Relaxed surfaces of Sr2ZnIrO6 (I4/m)

Miller indices refer to the conventional cell with roughly a = 5.5 Å, c = 8.1 Å. A slab's termination, or an adsorbate's site, needn't be the most stable one. Unless it was free, the lattice is the bulk crystal's, which may come from another functional.

A (100) slab (4 Ir, 24 O, 8 Sr and 4 Zn atoms), relaxed in r2SCAN:
40
Lattice="5.5432 0 0 0 8.0384 0 0 0 26.8774" pbc="T T F"
O 4.067 0 7.958
O 1.283 0 8.117
Ir 2.753 0 9.209
Sr 5.508 1.747 9.363
O 2.766 2.014 9.361
O 2.766 6.024 9.361
Sr 5.508 6.291 9.363
Zn 2.606 4.019 9.565
O 0.77 4.019 10.156
O 4.183 0 10.592
O 1.482 0 10.784
O 3.832 4.019 11.03
Sr 2.762 1.89 12.028
O 5.541 2.097 12.003
Ir 5.499 4.019 11.979
O 5.541 5.941 12.003
Sr 2.762 6.148 12.028
Zn 5.536 0 12.149
O 1.597 4.019 13.003
O 3.84 0 13.281
O 4.474 4.019 13.596
O 1.174 0 13.874
Zn 2.778 4.019 14.728
Sr 0.01 2.129 14.849
Sr 0.01 5.909 14.849
Ir 2.816 0 14.898
O 2.773 1.922 14.874
O 2.773 6.116 14.874
O 4.482 0 15.847
O 1.289 4.019 16.093
O 4.131 4.019 16.285
O 2.001 0 16.721
Zn 0.165 0 17.313
O 0.005 2.005 17.516
Sr 2.806 2.272 17.514
Sr 2.806 5.766 17.514
O 0.005 6.033 17.516
Ir 0.018 4.019 17.668
O 1.488 4.019 18.76
O 4.247 4.019 18.919

A (100) slab with H added as an adsorbate (1 H, 4 Ir, 24 O, 8 Sr and 4 Zn atoms, net moment 0.8 μB), relaxed in r2SCAN with the first 28 atoms held:
41
Lattice="5.5432 0 0 0 8.0384 0 0 0 26.8774" pbc="T T F"
O 4.067 0 6.708
O 1.283 0 6.867
Ir 2.753 0 7.959
Sr 5.508 1.747 8.113
O 2.766 2.014 8.111
O 2.766 6.024 8.111
Sr 5.508 6.291 8.113
Zn 2.606 4.019 8.315
O 0.77 4.019 8.906
O 4.183 0 9.342
O 1.482 0 9.534
O 3.832 4.019 9.78
Ir 5.499 4.019 10.729
Sr 2.762 1.89 10.778
O 5.541 2.097 10.753
O 5.541 5.941 10.753
Sr 2.762 6.148 10.778
Zn 5.536 0 10.899
O 1.597 4.019 11.753
O 3.84 0 12.031
O 4.474 4.019 12.346
O 1.174 0 12.624
Zn 2.778 4.019 13.478
Ir 2.816 0 13.648
O 2.773 1.922 13.624
Sr 0.01 2.129 13.599
Sr 0.01 5.909 13.599
O 2.773 6.116 13.624
O 4.483 0 14.579
O 1.298 4.019 14.849
O 4.087 4.019 15.098
O 1.998 0 15.472
Zn 0.146 0 16.069
O 5.523 1.979 16.271
Sr 2.759 2.256 16.266
Sr 2.759 5.783 16.266
O 5.523 6.06 16.271
Ir 0.025 4.019 16.37
O 1.363 4.019 17.607
O 4.09 4.019 17.76
H 4.509 4.019 18.625

A (100) slab (4 Ir, 24 O, 8 Sr and 4 Zn atoms), relaxed in HSE06+D4 with the first 28 atoms held:
40
Lattice="5.5432 0 0 0 8.0384 0 0 0 26.8774" pbc="T T F"
O 4.067 0 6.708
O 1.283 0 6.867
Ir 2.753 0 7.959
Sr 5.508 1.747 8.113
O 2.766 2.014 8.111
O 2.766 6.024 8.111
Sr 5.508 6.291 8.113
Zn 2.606 4.019 8.315
O 0.77 4.019 8.906
O 4.183 0 9.342
O 1.482 0 9.534
O 3.832 4.019 9.78
Ir 5.499 4.019 10.729
Sr 2.762 1.89 10.778
O 5.541 2.097 10.753
O 5.541 5.941 10.753
Sr 2.762 6.148 10.778
Zn 5.536 0 10.899
O 1.597 4.019 11.753
O 3.84 0 12.031
O 4.474 4.019 12.346
O 1.174 0 12.624
Zn 2.778 4.019 13.478
Ir 2.816 0 13.648
O 2.773 1.922 13.624
Sr 0.01 2.129 13.599
Sr 0.01 5.909 13.599
O 2.773 6.116 13.624
O 4.466 0 14.567
O 1.269 4.019 14.814
O 4.118 4.019 15.031
O 2.01 0 15.439
Zn 0.163 0 16.043
O 5.54 2.008 16.223
Sr 2.797 2.289 16.234
Sr 2.797 5.749 16.234
O 5.54 6.03 16.223
Ir 0.012 4.019 16.384
O 1.475 4.019 17.466
O 4.27 4.019 17.645

A (100) slab with H added as an adsorbate (1 H, 4 Ir, 24 O, 8 Sr and 4 Zn atoms, net moment 1 μB), relaxed in HSE06+D4 with the first 28 atoms held:
41
Lattice="5.5432 0 0 0 8.0384 0 0 0 26.8774" pbc="T T F"
O 4.067 0 6.708
O 1.283 0 6.867
Ir 2.753 0 7.959
Sr 5.508 1.747 8.113
O 2.766 2.014 8.111
O 2.766 6.024 8.111
Sr 5.508 6.291 8.113
Zn 2.606 4.019 8.315
O 0.77 4.019 8.906
O 4.183 0 9.342
O 1.482 0 9.534
O 3.832 4.019 9.78
Ir 5.499 4.019 10.729
Sr 2.762 1.89 10.778
O 5.541 2.097 10.753
O 5.541 5.941 10.753
Sr 2.762 6.148 10.778
Zn 5.536 0 10.899
O 1.597 4.019 11.753
O 3.84 0 12.031
O 4.474 4.019 12.346
O 1.174 0 12.624
Zn 2.778 4.019 13.478
Ir 2.816 0 13.648
O 2.773 1.922 13.624
Sr 0.01 2.129 13.599
Sr 0.01 5.909 13.599
O 2.773 6.116 13.624
O 4.468 0 14.543
O 1.272 4.019 14.813
O 4.075 4.019 15.08
O 2.005 0 15.436
Zn 0.136 0 16.054
O 5.506 1.975 16.233
Sr 2.746 2.274 16.235
Sr 2.746 5.764 16.235
O 5.506 6.063 16.233
Ir 0.01 4.019 16.338
O 1.341 4.019 17.553
O 4.077 4.019 17.718
H 4.49 4.019 18.582

A (100) slab with CO added as an adsorbate (1 C, 4 Ir, 25 O, 8 Sr and 4 Zn atoms, net moment 1.3 μB), relaxed in r2SCAN with the first 28 atoms held:
42
Lattice="5.5432 0 0 0 8.0384 0 0 0 26.8774" pbc="T T F"
O 4.067 0 6.708
O 1.283 0 6.867
Ir 2.753 0 7.959
Sr 5.508 1.747 8.113
O 2.766 2.014 8.111
O 2.766 6.024 8.111
Sr 5.508 6.291 8.113
Zn 2.606 4.019 8.315
O 0.77 4.019 8.906
O 4.183 0 9.342
O 1.482 0 9.534
O 3.832 4.019 9.78
Ir 5.499 4.019 10.729
Sr 2.762 1.89 10.778
O 5.541 2.097 10.753
O 5.541 5.941 10.753
Sr 2.762 6.148 10.778
Zn 5.536 0 10.899
O 1.597 4.019 11.753
O 3.84 0 12.031
O 4.474 4.019 12.346
O 1.174 0 12.624
Zn 2.778 4.019 13.478
Ir 2.816 0 13.648
O 2.773 1.922 13.624
Sr 0.01 2.129 13.599
Sr 0.01 5.909 13.599
O 2.773 6.116 13.624
O 4.475 0 14.662
O 1.198 4.02 14.716
O 4.053 4.02 15.168
O 1.999 -0.001 15.496
Zn 0.187 0.001 16.081
Sr 2.856 2.195 16.248
Sr 2.855 5.843 16.247
O 0.073 2.026 16.368
Ir 0.126 4.019 16.375
O 0.07 6.013 16.371
O 1.62 4.017 17.76
O 5.022 4.015 18.28
C 0.705 4.01 18.814
O 1.011 3.999 19.964

A (100) slab (4 Ir, 24 O, 8 Sr and 4 Zn atoms), relaxed in RPBE:
40
Lattice="5.6629 0 0 0 8.2228 0 0 0 27.1607" pbc="T T F"
O 4.111 0 7.989
O 1.3 0 8.201
Ir 2.809 0 9.277
Sr 5.615 1.794 9.432
O 2.833 2.033 9.426
O 2.833 6.19 9.426
Sr 5.615 6.429 9.432
Zn 2.629 4.111 9.661
O 0.742 4.111 10.171
O 4.289 0 10.65
O 1.544 0 10.898
O 3.894 4.111 11.141
Sr 2.823 1.93 12.133
O 5.651 2.162 12.083
Ir 5.609 4.111 12.077
O 5.651 6.06 12.083
Sr 2.823 6.293 12.133
Zn 5.656 0 12.292
O 1.643 4.111 13.085
O 3.876 0 13.396
O 4.618 4.111 13.764
O 1.188 0 14.075
Zn 2.838 4.111 14.869
Sr 0.008 2.181 15.027
Sr 0.008 6.042 15.027
Ir 2.885 0 15.083
O 2.843 1.949 15.078
O 2.843 6.274 15.078
O 4.6 0 16.02
O 1.287 4.111 16.263
O 4.205 4.111 16.51
O 2.089 0 16.99
Zn 0.202 0 17.499
O 5.661 2.078 17.735
Sr 2.878 2.317 17.729
Sr 2.878 5.905 17.729
O 5.661 6.145 17.735
Ir 0.022 4.111 17.883
O 1.531 4.111 18.96
O 4.383 4.111 19.172

A (100) slab with H added as an adsorbate (1 H, 4 Ir, 24 O, 8 Sr and 4 Zn atoms, net moment 0.4 μB), relaxed in RPBE with the first 28 atoms held:
41
Lattice="5.6629 0 0 0 8.2228 0 0 0 27.1607" pbc="T T F"
O 4.111 0 6.739
O 1.3 0 6.951
Ir 2.809 0 8.027
Sr 5.615 1.794 8.182
O 2.833 2.033 8.176
O 2.833 6.19 8.176
Sr 5.615 6.429 8.182
Zn 2.629 4.111 8.411
O 0.742 4.111 8.921
O 4.289 0 9.4
O 1.544 0 9.648
O 3.894 4.111 9.891
O 5.651 2.162 10.833
Ir 5.609 4.111 10.827
O 5.651 6.06 10.833
Sr 2.823 1.93 10.883
Sr 2.823 6.293 10.883
Zn 5.656 0 11.042
O 1.643 4.111 11.835
O 3.876 0 12.146
O 4.618 4.111 12.514
O 1.188 0 12.825
Zn 2.838 4.111 13.619
Ir 2.885 0 13.833
O 2.843 1.949 13.828
Sr 0.008 2.181 13.777
Sr 0.008 6.042 13.777
O 2.843 6.274 13.828
O 4.602 0.013 14.756
O 1.286 4.14 15.019
O 4.144 4.074 15.343
O 2.089 8.204 15.75
Zn 0.19 8.208 16.243
O 0.048 2.061 16.485
Sr 2.809 2.294 16.496
Sr 2.864 5.912 16.493
O 5.56 6.16 16.496
Ir 0.034 4.105 16.577
O 1.417 4.152 17.809
O 4.246 4.055 18.032
H 4.713 4.06 18.883

A (100) slab with C added as an adsorbate (1 C, 4 Ir, 24 O, 8 Sr and 4 Zn atoms, net moment 1.8 μB), relaxed in RPBE with the first 28 atoms held:
41
Lattice="5.6629 0 0 0 8.2228 0 0 0 27.1607" pbc="T T F"
O 4.111 0 6.739
O 1.3 0 6.951
Ir 2.809 0 8.027
Sr 5.615 1.794 8.182
O 2.833 2.033 8.176
O 2.833 6.19 8.176
Sr 5.615 6.429 8.182
Zn 2.629 4.111 8.411
O 0.742 4.111 8.921
O 4.289 0 9.4
O 1.544 0 9.648
O 3.894 4.111 9.891
O 5.651 2.162 10.833
Ir 5.609 4.111 10.827
O 5.651 6.06 10.833
Sr 2.823 1.93 10.883
Sr 2.823 6.293 10.883
Zn 5.656 0 11.042
O 1.643 4.111 11.835
O 3.876 0 12.146
O 4.618 4.111 12.514
O 1.188 0 12.825
Zn 2.838 4.111 13.619
Ir 2.885 0 13.833
O 2.843 1.949 13.828
Sr 0.008 2.181 13.777
Sr 0.008 6.042 13.777
O 2.843 6.274 13.828
O 4.59 0 14.759
O 4.338 4.111 15.136
O 1.45 4.11 15.269
O 2.052 0 15.682
Zn 0.171 0.003 16.316
Sr 2.93 2.313 16.378
Sr 2.931 5.91 16.377
O 5.571 2.031 16.491
O 5.575 6.192 16.486
Ir 5.608 4.113 16.723
O 3.971 4.113 17.776
C 0.848 4.114 18.348
O 1.221 4.115 19.452

A (101) slab (6 Ir, 36 O, 12 Sr and 6 Zn atoms), relaxed in r2SCAN+rVV10 with the first 22 atoms held:
60
Lattice="5.5218 0 0 0 9.7323 0 0 0 29.041" pbc="T T F"
Zn 0 3.467 12.247
Zn 2.761 8.333 12.247
O 3.859 2.796 13.22
O 1.098 7.662 13.22
Sr 0 0.25 13.384
O 2.761 0.312 13.426
Sr 2.761 5.116 13.384
O 0 5.178 13.426
O 1.182 2.523 13.617
O 3.943 7.389 13.617
Ir 2.761 1.9 14.521
Ir 0 6.766 14.521
O 4.34 1.277 15.424
O 1.579 6.144 15.424
O 2.761 3.488 15.615
O 0 8.355 15.615
Sr 0 3.55 15.657
Sr 2.761 8.416 15.657
O 1.663 1.004 15.821
O 4.424 5.871 15.821
Zn 0 0.334 16.794
Zn 2.761 5.2 16.794
Zn 2.533 1.706 8.3
O 0.752 1.274 8.461
O 2.989 3.417 8.863
O 4.026 5.932 8.891
Sr 2.678 8.03 8.938
O 0.126 8.324 8.913
O 3.75 0.502 8.955
Sr 5.492 3.625 9.047
O 1.335 5.697 8.955
Ir 5.45 0.159 9.874
Ir 2.773 5.064 9.952
O 1.552 9.454 10.815
O 5.325 1.791 10.956
Sr 5.507 6.671 11.049
O 1.562 4.079 11.144
O 4.246 4.46 11.065
O 2.61 6.637 11.095
O 4.419 8.969 11.236
Sr 2.774 1.858 11.254
Sr 5.509 6.809 17.788
O 3.864 9.429 17.805
O 0.151 2.03 17.946
O 1.199 4.588 17.897
Sr 2.776 1.996 17.993
O 4.037 4.207 17.976
O 2.957 6.875 18.085
O 1.209 8.945 18.226
Ir 5.51 3.602 19.089
Ir 2.833 8.508 19.167
Sr 2.791 5.041 19.994
O 2.635 0.342 20.128
Sr 0.083 0.636 20.103
O 1.426 2.969 20.086
O 4.533 8.165 20.085
O 4.257 2.734 20.15
O 5.293 5.249 20.178
O 2.009 7.392 20.58
Zn 0.228 6.96 20.741

A (100) slab (4 Ir, 24 O, 8 Sr and 4 Zn atoms), relaxed in r2SCAN+rVV10:
40
Lattice="5.5218 0 0 0 8.0142 0 0 0 26.8401" pbc="T T F"
O 4.06 0 7.952
O 1.277 0 8.105
Ir 2.744 0 9.2
Sr 5.487 1.744 9.359
O 2.757 2.01 9.352
O 2.757 6.004 9.352
Sr 5.487 6.27 9.359
Zn 2.601 4.007 9.544
O 0.77 4.007 10.146
O 4.164 0 10.586
O 1.474 0 10.769
O 3.814 4.007 11.018
Sr 2.749 1.886 12.018
O 5.521 2.087 11.991
Ir 5.478 4.007 11.964
O 5.521 5.927 11.991
Sr 2.749 6.128 12.018
Zn 5.516 0 12.138
O 1.595 4.007 12.991
O 3.827 0 13.262
O 4.455 4.007 13.578
O 1.165 0 13.848
Zn 2.766 4.007 14.702
O 2.761 1.92 14.849
Sr 0.012 2.121 14.822
Sr 0.012 5.893 14.822
O 2.761 6.094 14.849
Ir 2.804 0 14.876
O 4.468 0 15.822
O 1.287 4.007 16.071
O 4.118 4.007 16.254
O 1.99 0 16.694
Zn 0.159 0 17.296
O 0.004 1.997 17.488
Sr 2.795 2.263 17.481
Sr 2.795 5.751 17.481
O 0.004 6.018 17.488
Ir 0.017 4.007 17.64
O 1.484 4.007 18.735
O 4.223 4.007 18.888

A (112) slab (8 Ir, 48 O, 16 Sr and 8 Zn atoms), relaxed in r2SCAN+rVV10 with the first 32 atoms held:
80
Lattice="7.809 0 0 0 11.1897 0 0 0 26.5003" pbc="T T F"
O 5.797 0.237 11.608
O 5.797 5.832 11.608
Zn 0 0 11.852
Ir 3.904 0 11.852
Sr 1.952 2.797 11.852
Sr 5.857 2.797 11.852
Zn 0 5.595 11.852
Ir 3.904 5.595 11.852
Sr 1.952 8.392 11.852
Sr 5.857 8.392 11.852
O 2.012 5.357 12.096
O 2.012 10.952 12.096
O 3.904 1.381 13.198
O 4.245 4.274 13.207
O 3.904 6.976 13.198
O 4.245 9.869 13.207
O 0 1.489 13.302
O 7.469 4.191 13.293
O 0 7.083 13.302
O 7.469 9.786 13.293
O 1.892 3.107 14.405
O 1.892 8.702 14.405
Sr 1.952 0.073 14.648
Sr 5.857 0.073 14.648
Ir 0 2.87 14.648
Zn 3.904 2.87 14.648
Sr 1.952 5.667 14.648
Sr 5.857 5.667 14.648
Ir 0 8.465 14.648
Zn 3.904 8.465 14.648
O 5.916 2.633 14.892
O 5.916 8.227 14.892
O 0.059 1.31 7.824
O 7.578 4.116 7.779
O 0.059 6.905 7.824
O 7.578 9.711 7.779
O 1.995 3.006 8.904
O 1.995 8.601 8.904
Ir 0.02 2.746 8.96
Ir 0.02 8.341 8.96
Sr 1.729 5.512 9.136
Sr 1.729 11.107 9.136
O 5.822 2.518 9.216
Zn 3.893 2.736 9.243
Sr 6.075 5.571 9.152
O 5.822 8.113 9.216
Zn 3.893 8.331 9.243
Sr 6.075 11.165 9.152
O 3.524 1.247 10.43
O 7.777 4.134 10.421
O 3.524 6.842 10.43
O 7.777 9.728 10.421
O 0.253 1.436 10.455
O 3.952 4.255 10.462
O 0.253 7.03 10.455
O 3.952 9.85 10.462
O 3.652 1.434 16.045
O 7.761 4.209 16.038
O 3.652 7.029 16.045
O 7.761 9.804 16.038
O 0.381 1.623 16.071
O 3.937 4.331 16.079
O 0.381 7.217 16.071
O 3.937 9.926 16.079
Zn 0.012 0.134 17.258
O 5.891 0.352 17.284
Sr 5.638 2.894 17.348
Zn 0.012 5.729 17.258
O 5.891 5.947 17.284
Sr 5.638 8.489 17.348
Sr 2.176 2.953 17.364
Sr 2.176 8.548 17.364
Ir 3.885 0.124 17.54
Ir 3.885 5.718 17.54
O 1.91 5.459 17.596
O 1.91 11.053 17.596
O 3.846 1.56 18.676
O 4.135 4.349 18.721
O 3.846 7.155 18.676
O 4.135 9.944 18.721

A (213) slab (12 Ir, 72 O, 24 Sr and 12 Zn atoms), relaxed in r2SCAN+rVV10 with the first 42 atoms held:
120
Lattice="11.1897 0 0 -2.7248 12.0427 0 0 0 27.2615" pbc="T T F"
Zn 2.87 4.447 11.817
Zn 8.465 4.447 11.817
O -1.343 8.557 12.22
O 4.251 8.557 12.22
Sr 0.073 2.548 12.271
Sr 5.667 2.548 12.271
O 1.549 8.229 12.308
O 7.144 8.229 12.308
O 2.633 2.547 12.522
O 8.227 2.547 12.522
Ir 2.87 0.649 12.724
Ir 8.465 0.649 12.724
O 0.383 10.795 12.927
O 5.977 10.795 12.927
O 1.466 5.113 13.14
O 7.061 5.113 13.14
O 4.358 4.784 13.228
O 9.953 4.784 13.228
Sr 2.943 10.793 13.177
Sr 8.537 10.793 13.177
Zn 0.145 8.894 13.631
Zn 5.74 8.894 13.631
O 4.251 0.962 14.033
O 9.846 0.962 14.033
O 1.549 0.633 14.121
O 7.144 0.633 14.121
Sr 2.943 6.995 14.084
Sr 8.537 6.995 14.084
O -0.092 6.994 14.335
O 5.503 6.994 14.335
Ir 0.145 5.097 14.537
Ir 5.74 5.097 14.537
O 0.383 3.199 14.74
O 5.977 3.199 14.74
Sr 2.943 3.198 14.991
Sr 8.537 3.198 14.991
O 1.634 9.231 15.041
O 7.228 9.231 15.041
O -1.259 9.56 14.953
O 4.336 9.56 14.953
Zn 0.145 1.299 15.444
Zn 5.74 1.299 15.444
O 4.172 3.102 7.947
O 9.742 3.422 7.935
O 1.421 3.557 7.853
O 6.982 3.816 7.917
O 4.982 5.526 8.484
Sr 2.48 5.651 8.694
Zn 5.456 7.262 8.75
Sr 8.626 5.621 8.795
Ir 5.538 3.662 8.947
O -0.088 5.555 8.867
Ir 0.011 3.673 9.018
O 0.208 1.694 9.362
O 5.987 1.767 9.393
O 4.194 8.464 9.407
O -1.434 8.182 9.533
Sr 2.688 2.061 9.636
Sr 8.404 2.131 9.62
O 7.056 7.762 9.573
O 1.49 7.908 9.649
Zn 11.185 0.008 10.179
Zn 5.597 0.062 10.182
O 6.92 4.229 10.401
O 4.373 3.789 10.501
O 1.424 4.029 10.466
O 9.896 3.827 10.552
Sr 0.097 9.894 10.604
O 8.202 10.197 10.599
Sr 5.703 9.984 10.662
O 2.581 10.252 10.657
Ir 2.862 8.273 10.843
Ir 8.488 8.223 10.864
O 3.177 6.371 11.029
O 8.735 6.351 11.183
O 4.134 0.719 11.268
O 9.719 0.674 11.276
Sr 0.086 6.266 11.307
O 1.539 0.25 11.377
O 7.132 0.237 11.386
Sr 5.683 6.225 11.488
Sr 0.202 11.563 15.773
O 1.477 5.509 15.876
O 7.071 5.496 15.885
O 4.476 5.027 15.994
O -1.109 5.072 15.986
Sr 5.799 11.522 15.955
O 8.34 11.437 16.078
O 2.708 11.418 16.232
Ir 3.023 9.515 16.418
Ir 8.587 9.566 16.397
O 3.304 7.537 16.604
Sr 0.182 7.804 16.599
O 9.904 1.919 16.71
O 8.873 7.591 16.663
Sr 5.788 7.894 16.657
O 7.186 1.717 16.795
O 4.237 1.958 16.761
O 1.691 1.516 16.86
Zn 3.013 5.684 17.079
Zn 8.615 5.738 17.083
Sr 0.206 3.615 17.641
Sr 5.923 3.685 17.626
O 4.395 9.88 17.612
O 7.32 9.607 17.729
O -1.171 10.027 17.688
O 2.622 3.98 17.868
O 8.402 4.052 17.9
O 1.691 9.326 17.855
Ir 8.599 2.073 18.243
Ir 3.072 2.085 18.314
O 8.698 0.191 18.394
Sr -0.016 0.125 18.466
Zn 0.429 10.528 18.512
Sr 6.131 0.095 18.567
O 3.629 0.221 18.779
O 1.627 1.929 19.345
O 10.057 2.324 19.326
O 4.437 2.646 19.315
O 7.188 2.188 19.408

A (001) slab (4 Ir, 24 O, 8 Sr and 4 Zn atoms), relaxed in r2SCAN+rVV10 with the first 20 atoms held:
40
Lattice="5.5218 0 0 0 5.5218 0 0 0 29.4996" pbc="T T F"
O 0 0 11.707
Sr 2.761 0 11.782
Sr 0 2.761 11.782
O 2.761 2.761 11.857
Zn 0 0 13.785
O 1.663 1.182 13.785
O 4.34 1.663 13.785
Ir 2.761 2.761 13.785
O 1.182 3.859 13.785
O 3.859 4.34 13.785
O 2.761 2.761 15.714
Sr 2.761 0 15.789
Sr 0 2.761 15.789
O 0 0 15.864
Ir 0 0 17.793
O 3.943 1.098 17.793
O 1.098 1.579 17.793
Zn 2.761 2.761 17.793
O 4.424 3.943 17.793
O 1.579 4.424 17.793
O 2.761 2.761 7.609
O 0 0 7.807
Sr 2.761 0 7.923
Sr 0 2.761 7.923
Zn 2.761 2.761 9.601
Ir 0 0 9.772
O 3.955 1.108 9.787
O 1.108 1.567 9.787
O 4.414 3.955 9.787
O 1.567 4.414 9.787
O 0 0 19.721
O 2.761 2.761 19.815
Sr 2.761 0 19.88
Sr 0 2.761 19.88
Ir 2.761 2.761 21.686
Zn 0 0 21.781
O 1.48 1.373 21.751
O 4.149 1.48 21.751
O 1.373 4.042 21.751
O 4.042 4.149 21.751

A (001) slab (8 Ir, 48 O, 16 Sr and 8 Zn atoms), relaxed in r2SCAN+rVV10:
80
Lattice="7.809 0 0 0 7.809 0 0 0 31.4285" pbc="T T F"
O 3.609 4 7.757
O 0.296 7.713 7.757
Sr 1.952 1.952 8.073
Sr 1.952 5.857 8.173
O 7.746 1.93 9.52
O 3.967 1.974 9.52
Ir 7.787 0.014 9.612
Ir 3.926 3.89 9.612
O 2.002 0.123 9.655
O 1.903 3.781 9.655
O 5.786 4.048 9.747
O 5.928 7.665 9.747
O 3.706 5.819 9.837
O 0.198 5.895 9.837
Zn 3.989 0.001 9.858
Zn 7.724 3.904 9.858
O 0.042 0.142 11.579
Sr 5.857 1.952 11.618
O 3.863 3.762 11.579
Sr 5.857 5.857 11.607
O 3.907 0.152 11.821
Sr 1.952 1.952 11.751
O 7.807 3.752 11.821
Sr 1.952 5.857 11.761
O 7.471 5.794 13.575
O 4.242 5.919 13.575
Zn 0.003 0.002 13.661
Ir 3.914 0.001 13.741
O 5.807 0.337 13.713
O 5.907 3.568 13.713
Zn 3.901 3.903 13.661
Ir 7.799 3.904 13.741
O 1.886 4.237 13.728
O 2.018 7.476 13.728
O 3.579 1.892 13.855
O 0.326 2.012 13.855
Sr 5.857 1.952 15.662
O 7.79 4.038 15.653
Sr 5.857 5.857 15.659
O 3.924 7.675 15.653
Sr 1.952 1.952 15.767
O 3.885 4.038 15.776
Sr 1.952 5.857 15.771
O 0.019 7.675 15.776
O 7.483 1.892 17.574
O 4.23 2.012 17.574
Ir 0.009 0.001 17.688
O 1.902 0.337 17.716
O 2.002 3.568 17.716
Ir 3.895 3.904 17.688
O 5.791 4.237 17.702
O 5.923 7.476 17.702
Zn 3.907 0.002 17.768
Zn 7.806 3.903 17.768
O 3.567 5.794 17.854
O 0.338 5.919 17.854
O 0.003 0.152 19.608
O 3.902 3.753 19.608
Sr 5.857 1.952 19.679
Sr 5.857 5.857 19.669
Sr 1.952 1.952 19.811
Sr 1.952 5.857 19.822
O 3.946 0.142 19.851
O 7.767 3.763 19.851
Zn 0.085 0.001 21.571
Zn 3.82 3.904 21.571
O 7.611 5.819 21.593
O 4.102 5.894 21.593
O 1.881 4.048 21.683
O 2.023 7.665 21.683
Ir 3.883 0.014 21.817
O 5.906 0.123 21.773
O 5.807 3.782 21.773
Ir 0.022 3.89 21.817
O 3.842 1.93 21.908
O 0.062 1.974 21.908
Sr 5.857 5.857 23.256
Sr 5.857 1.952 23.356
O 7.513 4 23.672
O 4.201 7.714 23.672

A (100) slab (6 Ir, 36 O, 12 Sr and 6 Zn atoms), relaxed in r2SCAN+rVV10 with the first 24 atoms held:
60
Lattice="5.5218 0 0 0 8.0142 0 0 0 32.3619" pbc="T T F"
O 1.579 4.007 13.137
O 3.859 0 13.222
O 4.424 4.007 13.618
O 1.182 0 13.703
Ir 2.761 0 14.8
O 2.761 1.929 14.8
Sr 0 2.004 14.8
Zn 2.761 4.007 14.8
Sr 0 6.011 14.8
O 2.761 6.085 14.8
O 4.34 0 15.898
O 1.098 4.007 15.983
O 1.663 0 16.379
O 3.943 4.007 16.464
Zn 0 0 17.561
Sr 2.761 2.004 17.561
O 0 2.078 17.561
Ir 0 4.007 17.561
O 0 5.936 17.561
Sr 2.761 6.011 17.561
O 3.859 0 18.744
O 1.579 4.007 18.659
O 4.424 4.007 19.14
O 1.182 0 19.225
O 4.084 0 7.923
O 1.295 0 8.081
Ir 2.766 0 9.165
O 2.782 2.016 9.326
O 2.782 5.998 9.326
Sr 5.515 1.762 9.362
Sr 5.515 6.252 9.362
Zn 2.645 4.007 9.553
O 0.838 4.007 10.238
O 4.188 0 10.547
O 1.498 0 10.727
O 3.852 4.007 11.038
Sr 2.745 1.906 12.02
O 0.015 2.089 12.022
Ir 5.498 4.007 12.039
O 0.015 5.926 12.022
Sr 2.745 6.108 12.02
Zn 5.518 0 12.068
Ir 2.784 0 20.323
O 2.746 1.918 20.34
Sr 0.016 2.101 20.342
Zn 2.765 4.007 20.294
Sr 0.016 5.913 20.342
O 2.746 6.096 20.34
O 4.431 0 21.324
O 1.263 4.007 21.635
O 4.095 4.007 21.816
O 1.922 0 22.123
Zn 0.116 0 22.808
O 5.501 1.991 23.036
Sr 2.768 2.245 22.999
Sr 2.768 5.769 22.999
O 5.501 6.023 23.036
Ir 5.516 4.007 23.197
O 1.466 4.007 24.281
O 4.199 4.007 24.439

A (101) slab (10 Ir, 60 O, 20 Sr and 10 Zn atoms), relaxed in r2SCAN+rVV10 with the first 38 atoms held:
100
Lattice="5.5218 0 0 0 9.7323 0 0 0 38.135" pbc="T T F"
O 4.34 1.277 15.424
O 1.579 6.144 15.424
O 2.761 3.488 15.615
O 0 8.355 15.615
Sr 0 3.55 15.657
Sr 2.761 8.416 15.657
O 1.663 1.004 15.821
O 4.424 5.871 15.821
Zn 0 0.334 16.794
Zn 2.761 5.2 16.794
O 1.098 4.529 17.767
O 3.859 9.395 17.767
Sr 2.761 1.984 17.931
Sr 0 6.85 17.931
O 0 2.045 17.973
O 2.761 6.911 17.973
O 3.943 4.256 18.164
O 1.182 9.122 18.164
Ir 0 3.633 19.068
Ir 2.761 8.5 19.068
O 1.579 3.011 19.971
O 4.34 7.877 19.971
Sr 0 0.417 20.204
O 2.761 0.356 20.162
O 0 5.222 20.162
Sr 2.761 5.283 20.204
O 4.424 2.738 20.368
O 1.663 7.604 20.368
Zn 2.761 2.067 21.341
Zn 0 6.933 21.341
O 1.098 1.396 22.315
O 3.859 6.262 22.315
Sr 0 3.717 22.478
O 2.761 3.778 22.52
O 0 8.645 22.52
Sr 2.761 8.583 22.478
O 3.943 1.123 22.711
O 1.182 5.99 22.711
Zn 2.519 1.714 8.319
O 0.734 1.306 8.46
O 3.749 0.496 8.908
O 2.98 3.424 8.88
O 1.334 5.702 8.93
O 4.03 5.935 8.912
Sr 2.676 8.04 8.94
O 0.143 8.34 8.9
Sr 5.47 3.638 9.058
Ir 5.435 0.173 9.855
Ir 2.753 5.074 9.949
O 1.538 9.5 10.811
O 5.273 1.797 10.952
O 1.517 4.099 11.128
O 4.202 4.464 11.102
O 2.576 6.652 11.086
Sr 5.491 6.673 11.056
O 4.397 8.957 11.195
Sr 2.757 1.899 11.297
Zn 2.737 8.362 12.227
Zn 5.506 3.458 12.261
O 1.084 7.702 13.21
Sr 5.492 0.237 13.329
O 3.894 2.818 13.301
Sr 2.749 5.134 13.329
O 2.798 0.31 13.422
O 0.053 5.179 13.445
O 1.21 2.49 13.561
O 3.947 7.382 13.593
Ir 2.767 1.897 14.542
Ir 0.004 6.769 14.514
Ir 5.516 0.503 23.593
Ir 2.757 5.364 23.621
O 4.335 4.751 24.542
O 1.551 9.643 24.574
O 5.485 2.091 24.713
O 2.708 6.954 24.69
Sr 2.79 2.163 24.806
Sr 0.012 6.999 24.806
O 4.389 9.315 24.834
O 1.676 4.431 24.925
Zn 0.024 3.771 25.908
Zn 2.776 8.675 25.874
Sr 0.004 0.502 26.838
O 3.886 3.176 26.94
O 0.185 5.482 27.048
O 4.081 7.67 27.033
O 1.243 8.035 27.008
Sr 2.792 5.46 27.079
O 3.009 0.604 27.183
O 1.223 2.634 27.323
Ir 0.008 7.059 28.186
Ir 2.848 2.228 28.28
Sr 2.812 8.495 29.078
O 4.534 1.904 29.226
O 2.618 3.792 29.236
Sr 0.084 4.093 29.195
O 4.253 6.197 29.223
O 1.427 6.43 29.205
O 5.302 8.708 29.255
O 2.027 1.095 29.675
Zn 0.242 0.686 29.816
